Relaxed surfaces of MnCo3B2 (Fmm2)

Miller indices refer to the conventional cell with roughly a = 4.2 Å, b = 7.1 Å, c = 7.1 Å. A slab's termination, or an adsorbate's site, needn't be the most stable one. Unless it was free, the lattice is the bulk crystal's, which may come from another functional.

A (131) slab (12 B, 18 Co and 6 Mn atoms, net moment 41.9 μB), relaxed in r2SCAN with the first 12 atoms held:
36
Lattice="4.1154 0 0 0.915 6.4914 0 0 0 25.2421" pbc="T T F"
B 4.009 2 11.126
Mn 2.987 5.531 11.315
Co 1.977 1.682 11.633
Co 0.911 3.846 11.633
Co 4.096 0.037 11.977
B 2.942 3.503 12.123
B 1.875 5.006 13.119
Mn 4.054 2.045 13.308
Co 1.977 0.361 13.626
Co 3.959 4.689 13.626
Co 1.962 3.043 13.97
B 4.009 0.018 14.116
Mn 4.044 5.928 7.243
B 1.011 2.465 7.309
Co 3.068 2.101 7.62
Co 2.018 4.286 7.72
Co 1.034 0.566 8.002
B 4.08 3.837 7.968
B 2.889 5.549 9.143
Mn 1.023 2.53 9.39
Co 3.047 0.844 9.628
Co 0.878 5.165 9.612
Co 3.046 3.537 9.967
B 0.969 0.479 10.115
B 2.946 1.531 15.132
Mn 1.886 5.028 15.345
Co 0.905 1.194 15.629
Co 3.981 3.382 15.631
Co 3.921 6.077 15.91
B 1.982 2.924 16.025
B 0.727 4.78 17.341
Mn 3.001 1.535 17.389
Co 2.847 4.233 17.547
Co 1.812 6.484 17.632
Co 0.928 2.811 17.777
B 3.799 6.025 17.95

A (113) slab (12 B, 18 Co and 6 Mn atoms, net moment 42.5 μB), relaxed in r2SCAN with the first 12 atoms held:
36
Lattice="4.1542 0 0 -0.9837 6.4813 0 0 0 25.1565" pbc="T T F"
B 3.134 0.567 11.095
Co 0.049 4.043 11.286
Co 2.114 2.366 11.65
Mn 1.057 0.2 11.658
Co 2.138 5.053 11.945
B 0.037 2.082 12.084
B 1.093 3.597 13.073
Co 3.146 0.592 13.263
Mn 3.171 3.23 13.636
Co 0.073 5.396 13.627
Co 1.081 1.602 13.922
B 2.15 5.112 14.061
B 2.054 1.035 7.351
Mn 0 0.55 7.533
Co 3.146 4.358 7.498
Co 1.004 2.824 7.706
B 3.05 2.346 7.945
Co 1.078 5.502 7.945
B 0.101 4.106 9.2
Co 2.051 1.01 9.369
Mn 2.156 3.627 9.653
Co 3.161 5.847 9.654
Co 0 2.033 9.945
B 1.089 5.523 10.087
B 0.041 0.175 15.071
Co 1.126 3.614 15.282
Mn 1.13 6.24 15.624
Co 3.119 1.996 15.677
Co 3.21 4.641 15.854
B 1.001 1.621 15.979
Co 0.078 0.188 17.249
B 2.221 3.366 17.241
Co 2.137 1.233 17.701
Mn 0.141 2.815 17.696
Co 1.148 5.069 17.681
B 3.229 4.762 17.864

A (111) slab (8 B, 12 Co and 4 Mn atoms, net moment 28.2 μB), relaxed in r2SCAN with the first 10 atoms held:
24
Lattice="4.1154 0 0 -1.0668 4.0149 0 0 0 26.1005" pbc="T T F"
B 0.96 2.404 10.598
Co 3.044 1.877 10.881
Co 1.977 3.756 11.955
B -0.107 3.214 12.21
Mn 1.005 1.361 12.515
Co 3.029 1.898 13.585
B 4.009 0.009 13.821
Co 0.911 3.497 14.104
Co 0.911 1.361 15.178
B 2.942 0.82 15.432
Co 2.086 2.672 7.227
B 3.069 0.844 7.474
Co 1.054 0.267 7.643
Co -0.014 2.146 8.697
B 2.018 1.573 8.985
Mn 2.079 3.746 9.313
Co 1.047 0.279 10.369
Mn 2.988 2.977 15.729
Co 0.891 3.547 16.775
B 1.862 1.629 17.049
Co -0.142 1.087 17.383
Co 2.902 2.942 18.364
B 0.89 2.458 18.49
Mn 1.942 0.557 19.02

A (110) slab (12 B, 18 Co and 6 Mn atoms, net moment 42.6 μB), relaxed in r2SCAN:
36
Lattice="4.1542 0 0 0 7.0842 0 0 0 24.5324" pbc="T T F"
Co 0.072 0.046 7.279
Mn 3.137 4.742 7.644
B 1.134 1.735 7.844
Co 3.143 2.216 7.763
B 1.048 5.449 7.9
Co 2.142 0.014 8.38
Co 1.029 3.551 8.752
B 2.054 5.333 9.522
Mn 4.147 1.129 9.595
B 2.06 1.817 9.559
Co 4.132 5.852 9.608
Co 3.114 3.543 10.1
Co 2.093 7.072 10.779
Co 1.062 2.336 11.347
B 3.128 1.819 11.363
Mn 1.064 4.673 11.365
B 3.138 5.339 11.385
Co 0.027 0.005 11.993
Co 3.143 3.548 12.54
B 0.033 1.797 13.148
Mn 2.107 1.131 13.167
B 0.042 5.361 13.169
Co 2.109 5.878 13.185
Co 1.077 3.53 13.753
Co 0.057 0.001 14.432
Co 3.193 2.31 14.924
Mn 3.178 4.672 14.938
B 1.116 1.791 15.011
B 1.111 5.359 14.973
Co 2.142 0.009 15.78
Co 1.028 3.556 16.152
B 2.122 1.907 16.632
B 2.037 5.278 16.689
Co 0.028 5.759 16.769
Mn 0.034 1.2 16.889
Co 3.099 3.588 17.253

A (101) slab (12 B, 18 Co and 6 Mn atoms, net moment 41.7 μB), relaxed in r2SCAN with the first 14 atoms held:
36
Lattice="4.1154 0 0 0 7.1742 0 0 0 24.4941" pbc="T T F"
Co 4.096 3.587 10.14
Mn 1.005 0 10.747
B 4.009 1.794 11.306
Co 1.977 2.392 11.322
Co 1.977 4.783 11.322
B 4.009 5.381 11.306
Co 3.029 0 11.944
Mn 4.054 3.587 12.55
Co 0.911 1.196 13.125
B 2.942 1.794 13.11
B 2.942 5.381 13.11
Co 0.911 5.979 13.125
Co 1.962 3.587 13.747
Mn 2.987 0 14.354
Mn 3.107 0 7.1
Co 4.093 2.378 7.79
Co 4.093 4.796 7.79
B 1.962 1.716 7.852
B 1.962 5.458 7.852
Co 1.029 0 8.342
Mn 2.087 3.587 8.77
B 0.981 1.805 9.5
B 0.981 5.37 9.5
Co 3.058 1.178 9.558
Co 3.058 5.996 9.558
B 1.858 1.802 14.922
Co 3.959 2.397 14.875
Co 3.959 4.777 14.875
B 1.858 5.373 14.922
Co 0.868 0 15.787
Mn 1.974 3.587 16.172
Co 2.907 1.262 16.641
B 0.861 1.831 16.617
B 0.861 5.343 16.617
Co 2.907 5.912 16.641
Co 4.027 3.587 17.255

A (100) slab (20 B, 30 Co and 10 Mn atoms, net moment 70.7 μB), relaxed in r2SCAN:
60
Lattice="7.0842 0 0 0 7.1742 0 0 0 24.7566" pbc="T T F"
B 5.256 1.868 7.476
B 5.256 5.306 7.476
Mn 2.353 3.587 8.013
Mn 5.873 0 8.089
Co 1.278 0 8.192
Co 3.56 1.208 8.227
Co 7.042 2.336 8.215
Co 4.823 3.587 8.187
Co 7.042 4.838 8.215
Co 3.56 5.966 8.227
B 1.748 1.817 9.185
B 1.748 5.358 9.185
B 5.281 1.773 9.328
B 5.281 5.401 9.328
Co 1.23 3.587 10.233
Mn 2.398 0 10.278
Co 4.76 0 10.284
Co 0.011 1.191 10.285
Co 3.526 2.404 10.287
Mn 5.961 3.587 10.307
Co 3.526 4.77 10.287
Co 0.011 5.983 10.285
B 1.74 1.8 11.318
B 5.277 1.795 11.323
B 1.74 5.374 11.318
B 5.277 5.379 11.323
Co 1.224 0 12.378
Mn 5.953 0 12.378
Co 3.543 1.192 12.378
Co 0.004 2.394 12.378
Mn 2.387 3.587 12.378
Co 4.751 3.587 12.378
Co 0.004 4.78 12.378
Co 3.543 5.982 12.378
B 1.74 1.8 13.439
B 5.277 1.795 13.433
B 1.74 5.374 13.439
B 5.277 5.379 13.433
Mn 5.961 3.587 14.449
Mn 2.398 0 14.479
Co 4.76 0 14.472
Co 0.011 1.191 14.471
Co 3.526 2.404 14.47
Co 1.23 3.587 14.524
Co 3.526 4.77 14.47
Co 0.011 5.983 14.471
B 5.281 1.773 15.429
B 5.281 5.401 15.429
B 1.748 1.817 15.572
B 1.748 5.358 15.572
Co 3.56 1.208 16.53
Co 7.042 2.336 16.541
Co 7.042 4.838 16.541
Co 3.56 5.966 16.53
Co 1.278 0 16.564
Co 4.823 3.587 16.57
Mn 5.873 0 16.668
Mn 2.353 3.587 16.744
B 5.256 1.868 17.28
B 5.256 5.306 17.28

A (010) slab (6 B, 9 Co and 3 Mn atoms, net moment 21.2 μB), relaxed in r2SCAN with the first 6 atoms held:
18
Lattice="4.1154 0 0 1.9818 3.6068 0 0 0 23.8457" pbc="T T F"
Co 3.044 1.801 10.727
B 5.075 1.785 11.325
B 4.009 3.589 11.325
Co 6.093 3.604 11.923
Mn 2.072 1.226 13.119
Co 4.096 2.423 13.119
Co 5.95 3.52 7.261
B 1.933 0.111 7.761
B 1.028 1.64 7.761
Co 3.076 1.819 8.298
Mn 5.093 3.013 9.508
Co 1.026 0.607 9.569
Co 0.012 0.007 14.298
B 5.066 1.872 14.899
B 4.081 3.539 14.899
Co 3.053 1.806 15.61
Co 1.064 0.63 16.463
Mn 5.129 3.034 16.849

A (130) slab (20 B, 30 Co and 10 Mn atoms, net moment 69.6 μB), relaxed in r2SCAN:
60
Lattice="7.0842 0 0 0 7.2374 0 0 0 23.6268" pbc="T T F"
Mn 5.901 3.541 7.072
Co 0.009 5.952 7.229
B 1.607 7.177 7.235
Co 7.047 1.151 7.26
B 5.407 7.172 7.288
Co 1.262 3.379 7.425
B 1.867 1.515 7.879
B 5.197 1.632 8.012
Co 3.55 0.446 8.078
Mn 2.408 5.431 8.059
Co 3.531 2.939 8.171
Co 4.799 5.444 8.198
Co 7.049 2.413 9.24
B 5.255 3.654 9.222
Co 7.065 4.818 9.239
B 1.751 3.763 9.327
Co 1.214 7.2 9.281
Mn 5.966 7.23 9.315
Mn 2.378 1.832 10.153
Co 4.74 1.816 10.217
Co 3.537 4.234 10.239
B 1.75 5.424 10.24
Co 3.549 6.65 10.241
B 5.279 5.404 10.259
B 1.736 0.06 11.322
Co 7.065 1.231 11.306
Co 1.214 3.635 11.308
Mn 5.941 3.618 11.289
Co 0.011 6.051 11.324
B 5.277 0.051 11.357
Co 3.523 0.631 12.321
B 1.735 1.811 12.27
B 5.278 1.802 12.304
Co 3.553 3.048 12.303
Mn 2.399 5.481 12.338
Co 4.756 5.464 12.318
Co 1.198 0.046 13.409
Co 0.007 2.449 13.386
B 1.737 3.695 13.368
B 5.292 3.675 13.387
Co 7.079 4.865 13.388
Mn 5.92 0.03 13.474
Mn 2.424 1.869 14.312
Co 4.756 1.899 14.346
B 5.293 5.337 14.3
Co 3.523 4.281 14.388
B 1.713 5.445 14.405
Co 3.507 6.687 14.387
Co 1.257 3.655 15.428
Co 0.008 1.416 15.549
Co 7.073 6.16 15.456
B 1.655 0.23 15.615
Mn 5.95 3.668 15.567
B 5.409 0.347 15.748
Co 4.804 5.72 16.202
B 1.865 1.928 16.339
Co 3.505 0.711 16.367
B 5.149 1.923 16.392
Co 3.551 3.147 16.397
Mn 2.359 5.559 16.555
